Relaxed point defects in LaCaBa4Fe6O16 (P4/mmm)

Each is one defect in a periodic cell, named by the atoms that it adds and removes. Nearby atoms may have rearranged, and its site needn't be the most stable one. Unless it was free, the lattice is the bulk crystal's, which may come from another functional.

One interstitial O atom (Ba4CaFe6LaO17, net moment 8.7 μB), relaxed in r2SCAN+U with the lattice free:
29
Lattice="5.5794 0 0 11.1588 0 11.7912 -11.1588 -5.5711 -11.7912" pbc="T T T"
O -8.381 -5.569 -9.831
Ba -5.591 -5.569 -9.798
Fe -2.802 -5.569 -7.927
O -7.04 -4.231 -7.535
O -4.142 -4.231 -7.535
La -0.012 -5.569 -5.9
O -1.461 -4.231 -4.264
O 1.437 -4.231 -4.264
Fe -0.012 -2.783 -4.044
Fe -2.802 -5.569 -3.873
O -0.012 -2.783 -2.187
Ba -0.012 -5.569 -2.001
O 2.778 -5.569 -1.968
Ba 2.778 -2.783 -2.029
Fe 2.778 -5.569 -0.004
O 1.329 -4.123 -0.004
O 4.227 -4.123 -0.004
Fe 5.567 -2.783 -0.004
O 1.329 -1.444 -0.004
O 4.227 -1.444 -0.004
Ba 2.778 -2.783 2.022
O 5.567 -2.783 2.179
Fe 5.567 -2.783 4.037
O 4.118 -1.336 4.256
O 7.016 -1.336 4.256
Ca 8.357 -2.783 5.892
O 11.147 -2.783 5.892
O 9.698 -1.336 7.527
O 12.596 -1.336 7.527
